Relaxed structures from a DFT study of Ir on Al's site at the top of the slip by 1/6[11-2] on (111) in Al (Fm-3m)

They can include metastable forms and reference structures, such as a clean host or a free molecule. Learned potentials proposed many of the starting structures, and made any amorphous part.

A guest at one site (Al119Ir), relaxed in r2SCAN with the slip held:
120
Lattice="8.4746 -4.8928 0 0 9.7857 0 -0.5367 1.3211 23.1766" pbc="T T T"
Al 5.65 -1.63 1.105
Al 1.414 0.816 1.106
Al 4.236 0.816 1.106
Al 7.063 0.815 1.106
Al -0.001 3.262 1.103
Al 2.826 3.259 1.107
Al 5.652 3.262 1.103
Al 1.413 5.709 1.106
Al 4.236 5.709 1.107
Al 7.061 5.708 1.107
Al 0 8.156 1.107
Al 2.824 8.154 1.103
Al 4.234 -0.815 3.419
Al 7.062 -0.817 3.415
Al 0.002 1.632 3.417
Al 2.826 1.631 3.441
Al 5.65 1.633 3.42
Al 1.411 4.075 3.419
Al 4.239 4.077 3.418
Al 7.062 4.077 3.417
Al -0.002 6.524 3.41
Al 2.824 6.525 3.415
Al 5.649 6.522 3.41
Al 1.415 8.971 3.417
Al 7.057 -2.452 5.725
Al 5.65 0.001 5.724
Al 7.069 2.451 5.737
Al -0.008 4.898 5.729
Al 2.825 4.891 5.723
Al 5.657 4.896 5.737
Al 1.406 7.337 5.725
Al 4.237 7.329 5.728
Al 0.001 9.787 5.729
Al 2.824 0.001 5.758
Al 1.413 2.446 5.758
Al 4.243 2.45 5.758
Al 5.624 -1.625 8.039
Al 2.83 3.239 8.05
Al -0.053 3.283 8.015
Al 5.701 3.291 8.043
Al 1.405 5.683 8.039
Al 2.816 8.098 8.015
Al 1.436 0.829 8.07
Al 4.221 0.832 8.051
Al 7.024 0.839 8.061
Al 4.238 5.663 8.061
Al 7.101 5.722 8.07
Al 0.031 8.182 8.071
Ir 2.85 1.646 10.145
Al 4.202 -0.799 10.28
Al 7.052 -0.822 10.338
Al 1.409 4.04 10.279
Al 2.814 6.518 10.339
Al 0.115 1.648 10.378
Al 5.55 1.639 10.369
Al 4.194 3.986 10.368
Al 7.066 4.08 10.387
Al -0.021 6.545 10.358
Al 5.658 6.494 10.358
Al 1.484 9.06 10.377
Al 3.66 0.552 12.557
Al 2.306 2.893 12.557
Al 5.098 -1.907 12.678
Al 7.932 -1.944 12.715
Al 6.525 0.519 12.703
Al 0.898 5.369 12.677
Al 3.712 5.391 12.703
Al 2.283 7.842 12.716
Al 0.829 0.478 12.775
Al 7.951 2.945 12.751
Al 5.162 2.979 12.775
Al 6.526 5.413 12.75
Al 3.701 -1.113 15.006
Al 6.521 -1.116 15.021
Al 2.297 1.326 14.965
Al 5.101 1.314 15.021
Al 7.942 1.315 15.029
Al 0.887 3.762 15.006
Al 3.688 3.76 15.022
Al 2.294 6.206 15.021
Al 5.11 6.22 15.029
Al 7.931 -3.564 15.055
Al 6.531 3.77 15.062
Al 0.879 8.651 15.057
Al 6.52 -2.752 17.345
Al 2.293 -0.303 17.337
Al 5.114 -0.311 17.342
Al 7.943 -0.316 17.333
Al 0.883 2.137 17.337
Al 3.696 2.134 17.336
Al 6.524 2.128 17.34
Al 2.289 4.584 17.342
Al 5.105 4.586 17.34
Al 0.877 7.023 17.345
Al 3.698 7.036 17.333
Al 7.94 4.585 17.357
Al 5.111 -1.941 19.655
Al 7.939 -1.942 19.653
Al 0.876 0.507 19.658
Al 3.701 0.507 19.66
Al 6.527 0.504 19.656
Al 7.938 2.949 19.658
Al 2.29 2.952 19.659
Al 5.112 2.951 19.653
Al 0.875 5.397 19.658
Al 3.7 5.401 19.656
Al 6.523 5.399 19.659
Al 2.288 7.847 19.652
Al 7.938 -3.571 21.969
Al 3.7 -1.126 21.966
Al 6.525 -1.127 21.968
Al 2.29 1.323 21.968
Al 5.114 1.322 21.967
Al 7.937 1.321 21.969
Al 0.876 3.767 21.965
Al 3.701 3.768 21.964
Al 6.526 3.767 21.968
Al 2.288 6.213 21.97
Al 5.112 6.214 21.969
Al 0.876 8.66 21.967

A guest at one site (Al119Ir), relaxed in r2SCAN with the slip held:
120
Lattice="8.4746 -4.8928 0 0 9.7857 0 -0.5367 1.3211 23.1766" pbc="T T T"
Al 5.65 -1.631 1.109
Al 1.413 0.815 1.133
Al 4.236 0.817 1.114
Al 7.062 0.815 1.103
Al -0.001 3.259 1.112
Al 2.826 3.26 1.112
Al 5.65 3.262 1.109
Al 1.412 5.709 1.109
Al 4.237 5.709 1.103
Al 7.065 5.71 1.112
Al 0.004 8.155 1.112
Al 2.821 8.156 1.112
Al 4.234 -0.814 3.417
Al 7.059 -0.813 3.42
Al 5.654 1.631 3.42
Al 1.412 4.073 3.416
Al 4.24 4.08 3.419
Al 7.067 4.081 3.418
Al -0.002 6.52 3.42
Al 2.825 6.519 3.42
Al 5.646 6.524 3.42
Al 0.003 1.629 3.456
Al 2.823 1.63 3.455
Al 1.412 8.974 3.456
Al 7.025 -2.428 5.723
Al 5.618 0.015 5.74
Al 4.276 2.468 5.719
Al 7.089 2.467 5.742
Al 0.001 4.858 5.739
Al 2.821 4.857 5.739
Al 5.68 4.907 5.741
Al 1.409 7.298 5.723
Al 4.208 7.357 5.74
Al 2.797 0.018 5.769
Al 1.414 2.413 5.768
Al 0.034 9.806 5.781
Al 5.644 -1.633 8.025
Ir 1.438 0.831 7.979
Al 4.175 0.816 8.02
Al 7.059 0.818 8.027
Al 0.028 3.202 8.02
Al 2.794 3.206 8.02
Al 5.65 3.262 8.026
Al 1.407 5.705 8.025
Al 4.238 5.704 8.027
Al 7.126 5.703 8.032
Al 0.027 8.213 8.031
Al 2.787 8.21 8.02
Al 4.272 -0.841 10.335
Al 7.089 -0.828 10.308
Al 0.034 1.609 10.274
Al 2.792 1.611 10.283
Al 5.618 1.617 10.316
Al 1.409 4.121 10.335
Al 4.21 4.056 10.315
Al 5.682 6.504 10.322
Al 0 6.562 10.322
Al 2.828 6.555 10.308
Al 1.411 9.01 10.275
Al 7.029 4.058 10.354
Al 5.119 -1.942 12.713
Al 7.942 -1.945 12.701
Al 0.869 0.502 12.664
Al 3.697 0.51 12.696
Al 6.524 0.507 12.697
Al 2.29 2.946 12.696
Al 7.935 2.948 12.731
Al 5.119 2.954 12.711
Al 0.879 5.405 12.714
Al 3.701 5.397 12.698
Al 6.52 5.398 12.73
Al 2.287 7.851 12.702
Al 7.942 -3.572 15.028
Al 3.702 -1.124 15.03
Al 6.53 -1.125 15.025
Al 2.283 1.319 15.018
Al 5.113 1.318 15.027
Al 7.937 1.317 15.034
Al 0.878 3.767 15.03
Al 3.697 3.769 15.027
Al 6.524 3.767 15.042
Al 2.29 6.217 15.025
Al 5.109 6.215 15.034
Al 0.877 8.664 15.029
Al 6.526 -2.756 17.341
Al 2.288 -0.308 17.346
Al 5.114 -0.309 17.343
Al 7.939 -0.312 17.344
Al 0.877 2.136 17.345
Al 3.698 2.135 17.338
Al 6.525 2.135 17.346
Al 2.29 4.584 17.343
Al 5.111 4.583 17.346
Al 7.937 4.583 17.347
Al 0.876 7.029 17.34
Al 3.7 7.03 17.344
Al 5.113 -1.942 19.66
Al 7.938 -1.942 19.657
Al 0.877 0.508 19.66
Al 3.702 0.507 19.657
Al 6.525 0.505 19.661
Al 2.289 2.953 19.655
Al 5.113 2.951 19.66
Al 7.937 2.952 19.658
Al 0.876 5.398 19.661
Al 3.7 5.398 19.661
Al 6.525 5.399 19.66
Al 2.288 7.845 19.658
Al 7.939 -3.571 21.973
Al 3.7 -1.124 21.972
Al 6.524 -1.126 21.97
Al 2.287 1.322 21.972
Al 5.114 1.321 21.973
Al 7.939 1.321 21.974
Al 0.876 3.764 21.972
Al 3.703 3.768 21.97
Al 6.526 3.769 21.973
Al 2.287 6.214 21.974
Al 5.113 6.214 21.974
Al 0.875 8.659 21.97

A guest at one site (Al119Ir), relaxed in r2SCAN with the slip held:
120
Lattice="8.4746 -4.8928 0 0 9.7857 0 -0.5367 1.3211 23.1766" pbc="T T T"
Al 5.646 -1.63 1.112
Al 1.412 0.82 1.149
Al 4.233 0.818 1.11
Al 7.06 0.818 1.111
Al 0.003 3.26 1.149
Al 5.654 3.262 1.112
Al 1.412 5.702 1.109
Al 4.24 5.711 1.112
Al 7.067 5.712 1.109
Al -0.001 8.151 1.111
Al 2.827 8.151 1.111
Al 2.821 3.26 1.15
Al 4.209 -0.796 3.429
Al 7.026 -0.794 3.41
Al 5.618 1.646 3.429
Al 4.274 4.099 3.411
Al 7.091 4.097 3.43
Al 0.003 6.489 3.428
Al 2.822 6.488 3.428
Al 5.68 6.539 3.43
Al 1.413 8.928 3.41
Al 2.794 1.65 3.466
Al 0.031 1.65 3.465
Al 1.413 4.041 3.465
Al 7.127 -2.446 5.718
Al 5.651 0 5.716
Al 2.793 0.058 5.716
Ir 1.407 2.442 5.695
Al 4.174 2.448 5.714
Al 7.062 2.447 5.716
Al 0.034 4.836 5.716
Al 2.795 4.836 5.714
Al 5.65 4.893 5.717
Al 1.413 7.341 5.716
Al 4.237 7.339 5.716
Al 0.032 9.843 5.717
Al 5.681 -1.649 8.003
Al 4.273 0.795 8.018
Al 7.091 0.796 8.001
Al 1.412 0.853 7.959
Al 0.032 3.242 7.958
Al 2.792 3.242 7.956
Al 5.618 3.248 8.003
Al 1.413 5.749 8.018
Al 4.21 5.689 8.002
Al 7.028 5.689 8.02
Al 0.001 8.191 8.003
Al 2.822 8.191 8.002
Al 4.237 -0.82 10.325
Al 7.068 -0.817 10.326
Al 0.004 1.633 10.286
Al 2.823 1.632 10.286
Al 5.651 1.636 10.327
Al 1.413 4.074 10.287
Al 4.229 4.072 10.334
Al 7.061 4.076 10.328
Al -0.004 6.527 10.325
Al 2.829 6.522 10.327
Al 5.647 6.524 10.328
Al 1.414 8.977 10.326
Al 5.113 -1.939 12.719
Al 7.938 -1.946 12.708
Al 0.871 0.508 12.709
Al 3.699 0.509 12.711
Al 6.528 0.505 12.714
Al 2.287 2.952 12.698
Al 5.115 2.95 12.723
Al 7.94 2.951 12.719
Al 0.879 5.395 12.711
Al 3.7 5.401 12.723
Al 6.523 5.397 12.72
Al 2.289 7.847 12.714
Al 7.937 -3.571 15.038
Al 3.7 -1.124 15.035
Al 6.527 -1.126 15.034
Al 2.287 1.324 15.036
Al 5.113 1.321 15.038
Al 7.94 1.319 15.037
Al 0.877 3.765 15.035
Al 3.698 3.766 15.036
Al 6.526 3.767 15.04
Al 2.288 6.214 15.038
Al 5.112 6.215 15.041
Al 0.876 8.661 15.033
Al 2.288 -0.309 17.348
Al 7.939 -0.311 17.346
Al 0.877 2.139 17.349
Al 3.701 2.137 17.349
Al 2.288 4.583 17.346
Al 7.938 4.583 17.35
Al 6.526 -2.755 17.351
Al 5.113 -0.312 17.35
Al 6.525 2.136 17.352
Al 5.112 4.582 17.351
Al 0.875 7.029 17.352
Al 3.699 7.029 17.352
Al 5.113 -1.941 19.666
Al 7.939 -1.941 19.666
Al 0.875 0.504 19.663
Al 3.701 0.507 19.665
Al 6.524 0.505 19.663
Al 2.286 2.952 19.665
Al 5.114 2.952 19.666
Al 7.939 2.952 19.667
Al 0.875 5.395 19.665
Al 3.702 5.399 19.663
Al 6.526 5.401 19.666
Al 2.287 7.845 19.667
Al 7.942 -3.571 21.98
Al 3.701 -1.125 21.97
Al 6.528 -1.124 21.98
Al 2.284 1.323 21.979
Al 5.113 1.321 21.976
Al 7.937 1.317 21.979
Al 0.875 3.766 21.999
Al 3.699 3.77 21.981
Al 6.526 3.768 21.97
Al 2.289 6.211 21.979
Al 5.113 6.214 21.976
Al 0.876 8.661 21.977

A guest at one site (Al119Ir), relaxed in r2SCAN with the slip held:
120
Lattice="8.4746 -4.8928 0 0 9.7857 0 -0.5367 1.3211 23.1766" pbc="T T T"
Al 5.622 -1.612 1.121
Al 8.44 -1.611 1.103
Al 7.032 0.83 1.121
Al 5.685 3.282 1.104
Al 1.415 5.674 1.12
Al 4.234 5.673 1.12
Al 7.092 5.723 1.122
Al 2.825 8.114 1.104
Al 0.028 8.174 1.122
Al 1.444 0.835 1.162
Al 4.206 0.834 1.161
Al 2.825 3.225 1.16
Al 4.205 -0.76 3.406
Al 7.062 -0.816 3.405
Al 0.064 1.631 3.408
Ir 2.825 1.63 3.411
Al 5.587 1.631 3.405
Al 1.445 4.022 3.406
Al 4.206 4.022 3.406
Al 7.062 4.078 3.406
Al -0.001 6.524 3.405
Al 2.825 6.524 3.405
Al 5.65 6.523 3.406
Al 1.444 9.026 3.407
Al 7.093 -2.461 5.693
Al 2.825 0.036 5.654
Al 5.685 -0.022 5.71
Al 1.444 2.428 5.653
Al 4.206 2.427 5.654
Al 7.032 2.431 5.692
Al 0.028 4.873 5.692
Al 2.824 4.934 5.71
Al 5.621 4.875 5.691
Al 1.416 7.375 5.693
Al 4.234 7.375 5.693
Al -0.035 9.765 5.71
Al 5.652 -1.634 8.01
Al 1.416 0.817 7.97
Al 4.235 0.816 7.971
Al 7.065 0.815 8.01
Al 0.005 3.261 8.011
Al 2.825 3.259 7.972
Al 5.645 3.258 8.012
Al 1.411 5.712 8.01
Al 4.238 5.711 8.011
Al 7.058 5.708 8.011
Al -0.003 8.153 8.01
Al 2.826 8.16 8.012
Al 4.239 -0.815 10.326
Al 7.062 -0.816 10.329
Al 0.003 1.631 10.325
Al 2.825 1.632 10.306
Al 5.647 1.629 10.328
Al 1.414 4.078 10.326
Al 4.233 4.077 10.328
Al 7.062 4.077 10.33
Al -0.001 6.525 10.337
Al 2.824 6.523 10.329
Al 5.65 6.522 10.337
Al 1.414 8.972 10.327
Al 5.112 -1.938 12.719
Al 7.937 -1.941 12.718
Al 0.873 0.505 12.722
Al 3.698 0.508 12.718
Al 6.527 0.508 12.72
Al 2.289 2.949 12.718
Al 5.113 2.953 12.719
Al 7.938 2.952 12.723
Al 0.878 5.396 12.72
Al 3.703 5.399 12.719
Al 6.526 5.398 12.723
Al 2.287 7.844 12.717
Al 7.938 -3.571 15.043
Al 3.7 -1.125 15.039
Al 6.526 -1.127 15.042
Al 2.289 1.323 15.042
Al 5.113 1.322 15.04
Al 7.937 1.32 15.044
Al 0.877 3.766 15.038
Al 3.701 3.768 15.038
Al 6.525 3.767 15.044
Al 2.288 6.214 15.044
Al 5.112 6.214 15.043
Al 0.875 8.66 15.042
Al 6.525 -2.756 17.356
Al 2.288 -0.311 17.354
Al 5.113 -0.309 17.356
Al 7.937 -0.31 17.354
Al 0.877 2.137 17.357
Al 3.699 2.137 17.356
Al 6.526 2.136 17.357
Al 2.288 4.58 17.356
Al 5.115 4.584 17.353
Al 7.938 4.585 17.356
Al 0.877 7.029 17.357
Al 3.7 7.029 17.357
Al 5.113 -1.941 19.662
Al 7.94 -1.939 19.672
Al 0.88 0.506 19.672
Al 3.697 0.507 19.672
Al 6.526 0.506 19.669
Al 2.288 2.951 19.691
Al 5.111 2.955 19.674
Al 7.938 2.953 19.662
Al 0.875 5.395 19.672
Al 3.702 5.395 19.672
Al 6.525 5.398 19.669
Al 2.288 7.846 19.67
Al 7.942 -3.569 21.977
Al 3.703 -1.129 21.979
Al 6.522 -1.126 21.98
Al 2.288 1.326 22.016
Al 5.109 1.324 21.978
Al 7.936 1.324 21.979
Al 0.88 3.765 22.017
Al 3.697 3.766 22.017
Al 6.529 3.767 21.98
Al 2.288 6.209 21.976
Al 5.115 6.216 21.98
Al 0.874 8.657 21.979

A guest at one site (Al119Ir), relaxed in r2SCAN with the slip held:
120
Lattice="8.4746 -4.8928 0 0 9.7857 0 -0.5367 1.3211 23.1766" pbc="T T T"
Al 5.65 -1.631 1.099
Ir 1.411 0.814 1.106
Al 4.174 0.816 1.098
Al 7.062 0.816 1.098
Al 0.032 3.207 1.099
Al 2.794 3.206 1.098
Al 5.65 3.262 1.099
Al 1.413 5.709 1.099
Al 4.238 5.707 1.099
Al 7.125 5.709 1.1
Al 0.031 8.21 1.099
Al 2.794 8.21 1.099
Al 0.032 1.613 3.344
Al 2.794 1.612 3.344
Al 1.413 9.006 3.346
Al 4.273 -0.836 3.401
Al 7.09 -0.835 3.383
Al 5.619 1.616 3.383
Al 1.412 4.119 3.401
Al 4.209 4.058 3.382
Al 7.026 4.056 3.401
Al 5.681 6.509 3.384
Al 0.003 6.559 3.384
Al 2.822 6.559 3.384
Al 7.066 -2.448 5.704
Al 2.822 0.001 5.666
Al 5.653 0 5.703
Al 1.412 2.442 5.666
Al 4.234 2.444 5.705
Al 7.061 2.444 5.702
Al -0.002 4.897 5.702
Al 2.826 4.896 5.703
Al 5.646 4.893 5.702
Al 1.413 7.344 5.705
Al 4.239 7.336 5.703
Al 0.003 9.787 5.665
Al 5.65 -1.632 8.013
Al 1.412 0.816 7.991
Al 4.235 0.814 8.01
Al 7.062 0.816 8.02
Al 0.003 3.261 8.01
Al 2.822 3.262 8.009
Al 5.65 3.262 8.013
Al 1.412 5.708 8.012
Al 4.237 5.708 8.02
Al 7.065 5.706 8.008
Al 0 8.158 8.011
Al 2.826 8.157 8.01
Al 4.237 -0.816 10.334
Al 7.061 -0.817 10.333
Al 0.003 1.631 10.332
Al 2.824 1.63 10.33
Al 5.65 1.63 10.333
Al 1.413 4.078 10.334
Al 4.236 4.076 10.333
Al 7.062 4.078 10.336
Al 0.001 6.524 10.332
Al 2.823 6.524 10.332
Al 5.65 6.524 10.333
Al 1.413 8.973 10.332
Al 5.113 -1.942 12.726
Al 7.939 -1.942 12.722
Al 0.876 0.508 12.725
Al 3.702 0.507 12.723
Al 6.525 0.504 12.726
Al 2.289 2.952 12.721
Al 5.114 2.952 12.727
Al 7.937 2.951 12.725
Al 0.875 5.398 12.726
Al 3.7 5.399 12.725
Al 6.525 5.399 12.726
Al 2.287 7.845 12.723
Al 7.938 -3.572 15.05
Al 3.7 -1.124 15.048
Al 6.524 -1.126 15.046
Al 2.286 1.321 15.048
Al 5.114 1.321 15.05
Al 7.939 1.321 15.049
Al 0.876 3.765 15.048
Al 3.702 3.768 15.046
Al 6.527 3.769 15.049
Al 2.287 6.214 15.05
Al 5.112 6.214 15.049
Al 0.875 8.659 15.046
Al 6.527 -2.755 17.363
Al 2.285 -0.309 17.362
Al 5.113 -0.309 17.36
Al 7.937 -0.313 17.362
Al 0.876 2.136 17.382
Al 3.698 2.139 17.365
Al 6.526 2.137 17.353
Al 2.289 4.58 17.362
Al 5.113 4.583 17.36
Al 7.942 4.583 17.363
Al 0.876 7.03 17.361
Al 3.7 7.029 17.353
Al 5.11 -1.94 19.672
Al 7.942 -1.943 19.711
Al 0.876 0.511 19.71
Al 3.696 0.508 19.671
Al 6.524 0.509 19.672
Al 2.283 2.95 19.711
Al 7.937 2.949 19.672
Al 5.116 2.952 19.672
Al 0.876 5.393 19.67
Al 3.702 5.4 19.672
Al 6.53 5.402 19.67
Al 2.29 7.841 19.672
Al 3.673 -1.106 21.989
Al 6.491 -1.105 21.971
Al -0.504 1.341 22.03
Al 2.256 1.34 22.029
Al 5.083 1.336 21.989
Al 7.941 1.287 21.988
Al 0.876 3.73 22.028
Al 3.735 3.787 21.972
Al 6.553 3.786 21.99
Al 2.285 6.179 21.989
Al 5.143 6.228 21.99
Al 0.876 8.62 21.971
